Relaxed crystal structures

K2SrZn2O4 (C2/m), relaxed in r2SCAN:
{"group": "C2/m", "cell": {"a": 12.295, "b": 3.605, "c": 9.029, "beta": 130.73}, "sites": [["K", "4i", 0.1657, 0, 0.7724], ["Sr", "2a", 0, 0, 0], ["Zn", "4i", 0.3604, 0, 0.6315], ["O", "4i", 0.2298, 0, 0.3507], ["O", "4i", 0.4461, 0, 0.1374]]}

K2SrZn2O4 (Pnna), relaxed in r2SCAN:
{"group": "Pnna", "cell": {"a": 5.955, "b": 10.233, "c": 9.428}, "sites": [["K", "8e", 0.123, 0.3447, 0.5719], ["Sr", "4c", 0.25, 0, 0.6067], ["Zn", "4c", 0.25, 0, 0.2743], ["Zn", "4d", 0.1697, 0.25, 0.25], ["O", "8e", 0.3714, 0.1446, 0.3918], ["O", "8e", -0.0021, 0.0939, 0.1919]]}

Sr3Ga3Ge2SbO14 (P321), relaxed in r2SCAN:
{"group": "P321", "cell": {"a": 8.38, "c": 5.13}, "sites": [["Sr", "3e", 0.4284, 0, 0], ["Ga", "3f", 0.7548, 0, 0.5], ["Ge", "2d", "1/3", "2/3", 0.4715], ["Sb", "1a", 0, 0, 0], ["O", "2d", "1/3", "2/3", 0.8059], ["O", "6g", 0.0897, 0.2187, 0.769], ["O", "6g", 0.16, 0.6974, 0.3239]]}

Rb2SrZn2O4 (C2/m), relaxed in r2SCAN:
{"group": "C2/m", "cell": {"a": 12.777, "b": 3.658, "c": 9.394, "beta": 132.88}, "sites": [["Rb", "4i", 0.1572, 0, 0.7632], ["Sr", "2a", 0, 0, 0], ["Zn", "4i", 0.3571, 0, 0.6352], ["O", "4i", 0.2301, 0, 0.3559], ["O", "4i", 0.4495, 0, 0.1303]]}
